Relaxed structures from a DFT study of atomic F adsorbed on hydroxylated wurtzite ZnO(10-10), with 3.0 terminal OH, 3.0 bridging OH and 3.0 H2O per nm²

They can include metastable forms and reference structures, such as a clean host or a free molecule. Learned potentials proposed many of the starting structures, and made any amorphous part.

A slab (FH32O80Zn64, net moment 1 μB), relaxed in r2SCAN+rVV10 with the first 88 atoms held:
177
Lattice="12.9027 0 0 0 10.3924 0 0 0 31" pbc="T T F"
H 1.854 4.167 5.003
H 8.318 4.17 5.008
H 1.847 9.373 5
H 8.319 9.37 5.009
H 6.069 4.037 5.57
H 12.515 4.037 5.569
H 6.075 9.238 5.571
H 12.517 9.236 5.568
O 1.286 4.003 5.761
O 5.088 4.026 5.765
O 7.744 4.007 5.762
O 11.533 4.026 5.764
O 1.282 9.206 5.76
O 5.092 9.226 5.764
O 7.747 9.205 5.763
O 11.533 9.224 5.76
H 4.942 3.122 6.176
H 11.389 3.121 6.174
H 4.946 8.321 6.171
H 11.388 8.32 6.169
H 1.544 2.453 6.562
H 7.999 2.456 6.565
H 1.546 7.647 6.561
H 8.002 7.651 6.565
O 4.84 1.925 7.349
O 11.291 1.925 7.347
Zn 1.596 5.087 7.326
Zn 8.048 5.091 7.327
O 4.841 7.121 7.347
O 11.292 7.121 7.347
Zn 1.595 10.286 7.326
Zn 8.048 10.287 7.33
Zn 4.858 0.016 7.388
Zn 11.307 0.016 7.384
O 1.598 1.899 7.387
O 8.049 1.902 7.389
Zn 4.857 5.213 7.388
Zn 11.308 5.212 7.388
O 1.599 7.095 7.386
O 8.051 7.097 7.39
Zn 3.285 2.573 8.286
Zn 6.37 2.577 8.334
Zn 9.738 2.574 8.288
Zn 12.822 2.575 8.333
O 3.223 4.545 8.29
O 9.675 4.546 8.292
Zn 3.287 7.769 8.285
Zn 6.372 7.772 8.333
Zn 9.739 7.77 8.288
Zn 12.823 7.772 8.332
O 3.223 9.742 8.289
O 9.676 9.742 8.292
O 0.008 4.541 8.365
O 6.46 4.542 8.366
O 0.007 9.737 8.365
O 6.46 9.737 8.367
O 3.217 1.942 10.145
O 9.669 1.943 10.146
O 3.217 7.139 10.144
O 9.669 7.139 10.147
O 0 1.941 10.18
O 6.451 1.942 10.181
Zn 0.002 5.164 10.217
Zn 3.221 5.161 10.169
Zn 6.453 5.164 10.218
Zn 9.673 5.161 10.171
O 0 7.138 10.18
O 6.451 7.138 10.181
Zn 0.001 10.359 10.217
Zn 3.221 10.357 10.169
Zn 6.452 10.36 10.218
Zn 9.673 10.357 10.171
Zn 1.617 2.58 11.08
Zn 4.825 2.575 11.082
Zn 8.068 2.58 11.08
Zn 11.278 2.576 11.082
O 1.624 4.546 11.136
O 4.824 4.545 11.131
O 8.075 4.546 11.136
O 11.277 4.545 11.132
Zn 1.617 7.777 11.079
Zn 4.826 7.771 11.081
Zn 8.068 7.777 11.08
Zn 11.279 7.772 11.082
O 1.623 9.742 11.136
O 4.824 9.74 11.131
O 8.075 9.743 11.136
O 11.276 9.74 11.132
O 8.059 1.95 12.948
O 8.048 7.144 12.945
O 1.595 7.163 12.948
O 4.841 7.153 12.949
Zn 1.594 0.002 12.985
O 1.589 1.969 12.957
O 4.853 1.968 12.963
O 11.286 1.956 12.954
Zn 1.611 5.195 12.983
Zn 4.849 5.179 12.986
Zn 8.065 5.173 12.999
Zn 11.275 5.167 12.995
O 11.289 7.144 12.95
Zn 4.844 10.388 12.982
Zn 8.071 10.373 13
Zn 11.27 10.377 12.995
Zn 9.667 2.532 13.936
Zn 3.218 2.591 13.866
Zn 6.478 2.56 13.948
Zn 12.879 2.577 13.935
O 6.449 4.539 13.911
O 9.668 4.511 13.899
O 0.011 4.553 13.893
O 3.221 4.561 13.895
Zn 3.219 7.777 13.866
Zn 6.454 7.773 13.915
Zn 9.664 7.767 13.885
Zn 12.89 7.779 13.905
O 6.444 9.75 13.901
O 9.674 9.735 13.914
O 3.214 9.75 13.873
O 12.897 9.756 13.916
O 3.21 1.957 15.707
Zn 3.301 5.193 15.748
O 9.655 7.101 15.703
O 3.203 7.159 15.71
Zn 3.286 10.386 15.714
Zn 12.795 0.012 15.774
O 9.659 1.871 15.751
O 6.513 1.961 15.815
O 12.858 1.975 15.799
Zn 9.73 5.137 15.765
Zn 6.384 5.165 15.782
Zn 12.862 5.182 15.754
O 6.425 7.13 15.767
O 0.005 7.158 15.769
Zn 9.651 10.308 15.838
Zn 6.472 10.362 15.789
Zn 1.597 2.491 16.748
Zn 4.846 2.611 16.651
O 1.63 4.503 16.677
O 4.821 4.516 16.715
O 8.033 4.505 16.654
O 11.325 4.542 16.655
Zn 1.612 7.723 16.747
Zn 4.825 7.828 16.671
Zn 11.25 7.767 16.684
O 1.604 9.726 16.655
O 4.836 9.74 16.667
O 8.037 9.651 16.679
O 11.276 9.674 16.702
Zn 8.064 7.737 16.753
Zn 11.176 2.632 16.857
Zn 8.163 2.486 16.961
H 1.667 5.06 17.5
H 8.115 5.062 17.479
H 1.679 10.302 17.472
H 4.699 0.471 17.782
H 7.7 0.269 17.931
H 11.444 0.38 17.925
H 4.729 5.75 17.915
H 11.177 5.688 17.886
F 9.635 2.889 18.241
O 1.967 1.394 18.289
O 4.617 1.368 18.258
O 1.92 6.626 18.298
O 8.377 6.583 18.27
O 11.02 6.59 18.297
O 4.569 6.657 18.299
O 7.531 1.133 18.419
O 11.631 1.255 18.384
H 3.649 1.414 18.508
H 10.03 6.593 18.476
H 3.584 6.663 18.486
H 6.591 1.159 18.654
H 10.825 1.494 18.874
H 1.313 1.474 18.99
H 7.843 6.739 19.053
H 1.352 6.78 19.057

A slab (FH32O80Zn64, net moment 1 μB), relaxed in r2SCAN+rVV10 with the first 88 atoms held:
177
Lattice="12.9027 0 0 0 10.3924 0 0 0 31" pbc="T T F"
H 1.854 4.167 5.003
H 8.318 4.17 5.008
H 1.847 9.373 5
H 8.319 9.37 5.009
H 6.069 4.037 5.57
H 12.515 4.037 5.569
H 6.075 9.238 5.571
H 12.517 9.236 5.568
O 1.286 4.003 5.761
O 5.088 4.026 5.765
O 7.744 4.007 5.762
O 11.533 4.026 5.764
O 1.282 9.206 5.76
O 5.092 9.226 5.764
O 7.747 9.205 5.763
O 11.533 9.224 5.76
H 4.942 3.122 6.176
H 11.389 3.121 6.174
H 4.946 8.321 6.171
H 11.388 8.32 6.169
H 1.544 2.453 6.562
H 7.999 2.456 6.565
H 1.546 7.647 6.561
H 8.002 7.651 6.565
O 4.84 1.925 7.349
O 11.291 1.925 7.347
Zn 1.596 5.087 7.326
Zn 8.048 5.091 7.327
O 4.841 7.121 7.347
O 11.292 7.121 7.347
Zn 1.595 10.286 7.326
Zn 8.048 10.287 7.33
Zn 4.858 0.016 7.388
Zn 11.307 0.016 7.384
O 1.598 1.899 7.387
O 8.049 1.902 7.389
Zn 4.857 5.213 7.388
Zn 11.308 5.212 7.388
O 1.599 7.095 7.386
O 8.051 7.097 7.39
Zn 3.285 2.573 8.286
Zn 6.37 2.577 8.334
Zn 9.738 2.574 8.288
Zn 12.822 2.575 8.333
O 3.223 4.545 8.29
O 9.675 4.546 8.292
Zn 3.287 7.769 8.285
Zn 6.372 7.772 8.333
Zn 9.739 7.77 8.288
Zn 12.823 7.772 8.332
O 3.223 9.742 8.289
O 9.676 9.742 8.292
O 0.008 4.541 8.365
O 6.46 4.542 8.366
O 0.007 9.737 8.365
O 6.46 9.737 8.367
O 3.217 1.942 10.145
O 9.669 1.943 10.146
O 3.217 7.139 10.144
O 9.669 7.139 10.147
O 0 1.941 10.18
O 6.451 1.942 10.181
Zn 0.002 5.164 10.217
Zn 3.221 5.161 10.169
Zn 6.453 5.164 10.218
Zn 9.673 5.161 10.171
O 0 7.138 10.18
O 6.451 7.138 10.181
Zn 0.001 10.359 10.217
Zn 3.221 10.357 10.169
Zn 6.452 10.36 10.218
Zn 9.673 10.357 10.171
Zn 1.617 2.58 11.08
Zn 4.825 2.575 11.082
Zn 8.068 2.58 11.08
Zn 11.278 2.576 11.082
O 1.624 4.546 11.136
O 4.824 4.545 11.131
O 8.075 4.546 11.136
O 11.277 4.545 11.132
Zn 1.617 7.777 11.079
Zn 4.826 7.771 11.081
Zn 8.068 7.777 11.08
Zn 11.279 7.772 11.082
O 1.623 9.742 11.136
O 4.824 9.74 11.131
O 8.075 9.743 11.136
O 11.276 9.74 11.132
O 11.286 1.954 12.949
O 8.049 7.146 12.947
O 1.601 7.162 12.948
O 1.596 1.966 12.954
O 4.851 1.962 12.959
O 8.056 1.951 12.95
Zn 1.615 5.193 12.986
Zn 4.85 5.179 12.988
Zn 8.064 5.174 12.999
Zn 11.279 5.17 12.992
O 11.291 7.145 12.95
O 4.843 7.153 12.95
Zn 1.606 10.39 12.99
Zn 4.845 10.382 12.988
Zn 8.066 10.373 13.003
Zn 11.277 10.377 12.992
Zn 9.668 2.538 13.922
Zn 3.223 2.583 13.875
Zn 12.883 2.579 13.92
O 6.452 4.535 13.911
O 9.671 4.517 13.899
O 0.01 4.556 13.898
O 3.224 4.554 13.894
Zn 3.223 7.78 13.873
Zn 6.453 7.776 13.92
Zn 9.666 7.77 13.882
Zn 12.895 7.772 13.907
O 9.678 9.738 13.909
O 12.901 9.749 13.909
O 3.219 9.752 13.892
O 6.447 9.752 13.913
Zn 6.467 2.554 13.95
O 9.671 1.882 15.743
O 3.215 1.957 15.715
Zn 3.307 5.181 15.749
O 3.209 7.146 15.711
O 9.667 7.11 15.704
Zn 3.312 10.387 15.747
Zn 12.81 0.006 15.764
O 6.494 1.956 15.816
O 12.856 1.97 15.774
Zn 9.741 5.149 15.76
Zn 6.388 5.157 15.783
Zn 12.853 5.176 15.763
O 6.433 7.121 15.768
O 0.004 7.152 15.772
Zn 9.666 10.311 15.824
Zn 6.457 10.356 15.818
O 1.609 9.713 16.648
Zn 1.591 2.49 16.727
Zn 4.848 2.599 16.709
O 1.628 4.499 16.672
O 4.829 4.511 16.714
O 8.05 4.502 16.657
O 11.316 4.536 16.681
Zn 1.62 7.713 16.747
Zn 8.068 7.734 16.746
Zn 4.83 7.823 16.677
Zn 11.259 7.781 16.687
O 8.054 9.65 16.667
O 4.845 9.726 16.692
O 11.286 9.691 16.711
Zn 11.188 2.626 16.833
Zn 8.153 2.492 16.899
H 1.669 5.055 17.497
H 8.125 5.059 17.482
H 1.659 10.298 17.464
H 7.817 0.256 17.878
H 11.488 0.403 17.916
H 4.737 5.734 17.908
H 11.182 5.702 17.897
H 4.729 0.589 18.033
O 7.551 1.117 18.346
O 1.87 1.372 18.27
F 9.604 2.776 18.313
O 1.925 6.613 18.296
O 4.581 6.641 18.299
O 8.382 6.583 18.268
O 11.023 6.605 18.304
O 11.691 1.278 18.373
O 4.492 1.494 18.351
H 3.502 1.457 18.498
H 3.598 6.649 18.49
H 10.033 6.607 18.479
H 10.884 1.546 18.848
H 1.175 1.45 18.931
H 8.213 1.309 19.022
H 7.829 6.731 19.04
H 1.36 6.769 19.057

A slab (FH32O80Zn64, net moment 1 μB), relaxed in r2SCAN+rVV10 with the first 88 atoms held:
177
Lattice="12.9027 0 0 0 10.3924 0 0 0 31" pbc="T T F"
H 1.854 4.167 5.003
H 8.318 4.17 5.008
H 1.847 9.373 5
H 8.319 9.37 5.009
H 6.069 4.037 5.57
H 12.515 4.037 5.569
H 6.075 9.238 5.571
H 12.517 9.236 5.568
O 1.286 4.003 5.761
O 5.088 4.026 5.765
O 7.744 4.007 5.762
O 11.533 4.026 5.764
O 1.282 9.206 5.76
O 5.092 9.226 5.764
O 7.747 9.205 5.763
O 11.533 9.224 5.76
H 4.942 3.122 6.176
H 11.389 3.121 6.174
H 4.946 8.321 6.171
H 11.388 8.32 6.169
H 1.544 2.453 6.562
H 7.999 2.456 6.565
H 1.546 7.647 6.561
H 8.002 7.651 6.565
O 4.84 1.925 7.349
O 11.291 1.925 7.347
Zn 1.596 5.087 7.326
Zn 8.048 5.091 7.327
O 4.841 7.121 7.347
O 11.292 7.121 7.347
Zn 1.595 10.286 7.326
Zn 8.048 10.287 7.33
Zn 4.858 0.016 7.388
Zn 11.307 0.016 7.384
O 1.598 1.899 7.387
O 8.049 1.902 7.389
Zn 4.857 5.213 7.388
Zn 11.308 5.212 7.388
O 1.599 7.095 7.386
O 8.051 7.097 7.39
Zn 3.285 2.573 8.286
Zn 6.37 2.577 8.334
Zn 9.738 2.574 8.288
Zn 12.822 2.575 8.333
O 3.223 4.545 8.29
O 9.675 4.546 8.292
Zn 3.287 7.769 8.285
Zn 6.372 7.772 8.333
Zn 9.739 7.77 8.288
Zn 12.823 7.772 8.332
O 3.223 9.742 8.289
O 9.676 9.742 8.292
O 0.008 4.541 8.365
O 6.46 4.542 8.366
O 0.007 9.737 8.365
O 6.46 9.737 8.367
O 3.217 1.942 10.145
O 9.669 1.943 10.146
O 3.217 7.139 10.144
O 9.669 7.139 10.147
O 0 1.941 10.18
O 6.451 1.942 10.181
Zn 0.002 5.164 10.217
Zn 3.221 5.161 10.169
Zn 6.453 5.164 10.218
Zn 9.673 5.161 10.171
O 0 7.138 10.18
O 6.451 7.138 10.181
Zn 0.001 10.359 10.217
Zn 3.221 10.357 10.169
Zn 6.452 10.36 10.218
Zn 9.673 10.357 10.171
Zn 1.617 2.58 11.08
Zn 4.825 2.575 11.082
Zn 8.068 2.58 11.08
Zn 11.278 2.576 11.082
O 1.624 4.546 11.136
O 4.824 4.545 11.131
O 8.075 4.546 11.136
O 11.277 4.545 11.132
Zn 1.617 7.777 11.079
Zn 4.826 7.771 11.081
Zn 8.068 7.777 11.08
Zn 11.279 7.772 11.082
O 1.623 9.742 11.136
O 4.824 9.74 11.131
O 8.075 9.743 11.136
O 11.276 9.74 11.132
O 4.833 1.951 12.949
O 8.057 1.956 12.942
O 11.289 1.952 12.947
O 1.601 7.154 12.95
O 8.051 7.157 12.949
O 1.607 1.951 12.953
Zn 1.613 5.183 12.997
Zn 4.825 5.179 12.989
Zn 8.065 5.189 12.988
Zn 11.3 5.178 12.99
O 4.832 7.153 12.953
O 11.296 7.151 12.953
Zn 1.61 10.371 13.006
Zn 4.828 10.37 12.996
Zn 8.059 10.382 12.991
Zn 11.296 10.372 12.992
Zn 3.22 2.545 13.917
Zn 6.446 2.581 13.886
Zn 9.672 2.576 13.878
Zn 12.899 2.556 13.914
O 0.005 4.536 13.915
O 3.218 4.521 13.896
O 9.674 4.548 13.895
O 6.454 4.557 13.903
Zn 0.002 7.773 13.927
Zn 3.212 7.793 13.891
Zn 6.443 7.763 13.911
Zn 9.672 7.769 13.877
O 6.453 9.738 13.906
O 9.67 9.741 13.895
O 12.897 9.747 13.921
O 3.224 9.763 13.926
O 6.46 1.944 15.726
O 9.661 1.94 15.711
O 3.21 7.115 15.706
O 9.655 7.134 15.714
Zn 9.758 10.372 15.749
O 3.222 1.936 15.773
O 12.885 1.93 15.77
Zn 3.293 5.163 15.752
Zn 6.389 5.168 15.775
Zn 9.753 5.169 15.754
Zn 12.843 5.161 15.788
O 6.45 7.139 15.777
O 12.891 7.12 15.777
Zn 0.01 10.329 15.842
Zn 6.367 10.375 15.772
Zn 3.211 10.341 15.856
Zn 1.602 2.507 16.744
Zn 8.056 2.479 16.742
Zn 4.849 2.6 16.735
Zn 11.274 2.591 16.717
O 1.619 4.489 16.676
O 4.842 4.508 16.691
O 8.07 4.486 16.675
O 11.285 4.5 16.708
Zn 4.804 7.797 16.685
Zn 11.276 7.801 16.688
O 1.607 9.674 16.684
O 4.831 9.696 16.689
O 8.064 9.695 16.659
O 11.29 9.703 16.694
Zn 8.068 7.697 16.759
Zn 1.621 7.765 16.761
H 8.115 5.043 17.501
H 1.673 5.081 17.491
H 8.107 10.281 17.476
H 4.737 5.713 17.918
H 11.187 5.716 17.922
H 11.161 0.545 17.996
H 4.973 0.592 18.04
H 1.543 0.555 18.1
O 1.921 6.549 18.243
O 8.316 1.353 18.275
O 5.09 1.516 18.348
O 10.952 1.451 18.334
O 4.569 6.619 18.3
O 8.371 6.585 18.297
O 11.025 6.623 18.305
O 1.469 1.488 18.387
H 9.966 1.429 18.508
H 3.58 6.612 18.473
H 10.043 6.627 18.497
H 7.64 1.462 18.952
H 1.394 6.691 19.035
H 2.255 1.702 19.081
H 4.306 1.73 19.067
H 7.82 6.74 19.069
F 3.299 2.034 19.809

A slab (FH32O80Zn64, net moment 1 μB), relaxed in r2SCAN+rVV10 with the first 88 atoms held:
177
Lattice="12.9027 0 0 0 10.3924 0 0 0 31" pbc="T T F"
H 1.854 4.167 5.003
H 8.318 4.17 5.008
H 1.847 9.373 5
H 8.319 9.37 5.009
H 6.069 4.037 5.57
H 12.515 4.037 5.569
H 6.075 9.238 5.571
H 12.517 9.236 5.568
O 1.286 4.003 5.761
O 5.088 4.026 5.765
O 7.744 4.007 5.762
O 11.533 4.026 5.764
O 1.282 9.206 5.76
O 5.092 9.226 5.764
O 7.747 9.205 5.763
O 11.533 9.224 5.76
H 4.942 3.122 6.176
H 11.389 3.121 6.174
H 4.946 8.321 6.171
H 11.388 8.32 6.169
H 1.544 2.453 6.562
H 7.999 2.456 6.565
H 1.546 7.647 6.561
H 8.002 7.651 6.565
O 4.84 1.925 7.349
O 11.291 1.925 7.347
Zn 1.596 5.087 7.326
Zn 8.048 5.091 7.327
O 4.841 7.121 7.347
O 11.292 7.121 7.347
Zn 1.595 10.286 7.326
Zn 8.048 10.287 7.33
Zn 4.858 0.016 7.388
Zn 11.307 0.016 7.384
O 1.598 1.899 7.387
O 8.049 1.902 7.389
Zn 4.857 5.213 7.388
Zn 11.308 5.212 7.388
O 1.599 7.095 7.386
O 8.051 7.097 7.39
Zn 3.285 2.573 8.286
Zn 6.37 2.577 8.334
Zn 9.738 2.574 8.288
Zn 12.822 2.575 8.333
O 3.223 4.545 8.29
O 9.675 4.546 8.292
Zn 3.287 7.769 8.285
Zn 6.372 7.772 8.333
Zn 9.739 7.77 8.288
Zn 12.823 7.772 8.332
O 3.223 9.742 8.289
O 9.676 9.742 8.292
O 0.008 4.541 8.365
O 6.46 4.542 8.366
O 0.007 9.737 8.365
O 6.46 9.737 8.367
O 3.217 1.942 10.145
O 9.669 1.943 10.146
O 3.217 7.139 10.144
O 9.669 7.139 10.147
O 0 1.941 10.18
O 6.451 1.942 10.181
Zn 0.002 5.164 10.217
Zn 3.221 5.161 10.169
Zn 6.453 5.164 10.218
Zn 9.673 5.161 10.171
O 0 7.138 10.18
O 6.451 7.138 10.181
Zn 0.001 10.359 10.217
Zn 3.221 10.357 10.169
Zn 6.452 10.36 10.218
Zn 9.673 10.357 10.171
Zn 1.617 2.58 11.08
Zn 4.825 2.575 11.082
Zn 8.068 2.58 11.08
Zn 11.278 2.576 11.082
O 1.624 4.546 11.136
O 4.824 4.545 11.131
O 8.075 4.546 11.136
O 11.277 4.545 11.132
Zn 1.617 7.777 11.079
Zn 4.826 7.771 11.081
Zn 8.068 7.777 11.08
Zn 11.279 7.772 11.082
O 1.623 9.742 11.136
O 4.824 9.74 11.131
O 8.075 9.743 11.136
O 11.276 9.74 11.132
O 8.066 1.955 12.938
O 1.622 1.967 12.968
O 4.838 1.959 12.957
O 11.303 1.959 12.954
Zn 1.609 5.184 12.989
Zn 4.832 5.187 12.984
Zn 8.071 5.2 12.984
Zn 11.295 5.18 12.987
O 1.6 7.155 12.95
O 4.839 7.162 12.959
O 8.047 7.169 12.953
O 11.291 7.152 12.954
Zn 1.598 10.391 12.983
Zn 4.84 10.382 12.982
Zn 8.054 10.382 12.992
Zn 11.281 10.38 12.982
Zn 0.006 2.577 13.918
Zn 3.235 2.569 13.929
Zn 6.462 2.602 13.872
Zn 9.675 2.581 13.879
O 3.219 4.54 13.901
O 0.005 4.553 13.926
O 6.458 4.577 13.909
O 9.675 4.554 13.903
Zn 3.211 7.782 13.877
Zn 6.448 7.773 13.921
Zn 9.672 7.776 13.882
Zn 12.899 7.766 13.916
O 9.666 9.748 13.904
O 12.898 9.744 13.908
O 3.216 9.76 13.899
O 6.442 9.754 13.947
Zn 3.237 0.007 15.739
O 6.497 1.981 15.718
O 9.681 1.954 15.719
Zn 3.284 5.17 15.745
O 3.2 7.141 15.719
O 9.656 7.146 15.725
Zn 6.435 0.049 15.788
O 0.02 1.956 15.79
O 3.278 1.959 15.812
Zn 6.404 5.181 15.776
Zn 9.755 5.18 15.756
Zn 12.838 5.163 15.793
O 12.892 7.135 15.786
O 6.452 7.164 15.799
Zn 9.747 10.384 15.753
Zn 12.811 10.38 15.763
O 4.831 9.647 16.56
O 1.595 9.674 16.644
Zn 4.905 2.65 16.745
Zn 11.28 2.613 16.703
O 1.62 4.48 16.709
O 8.075 4.504 16.69
O 11.287 4.523 16.735
O 4.837 4.569 16.702
Zn 4.807 7.73 16.717
Zn 11.266 7.813 16.699
O 8.062 9.714 16.703
O 11.28 9.721 16.724
Zn 1.639 2.482 16.809
Zn 8.08 2.495 16.774
Zn 1.608 7.682 16.763
Zn 8.08 7.713 16.777
H 1.672 5.049 17.525
H 8.12 5.057 17.516
H 1.578 10.25 17.469
H 8.146 10.309 17.514
H 11.19 0.529 17.922
H 4.724 5.693 17.912
H 11.187 5.726 17.918
O 1.776 1.256 18.29
O 8.407 1.375 18.301
O 11.051 1.433 18.328
O 1.927 6.588 18.314
O 4.581 6.599 18.33
O 8.385 6.611 18.323
O 11.037 6.631 18.32
F 5.526 1.901 18.382
H 10.072 1.444 18.539
H 3.599 6.62 18.529
H 10.054 6.641 18.515
H 3.229 0.356 18.591
H 4.756 0.589 18.631
O 4.081 10.242 18.674
H 7.685 1.495 18.929
H 1.188 1.405 19.035
H 1.372 6.756 19.081
H 7.825 6.768 19.087
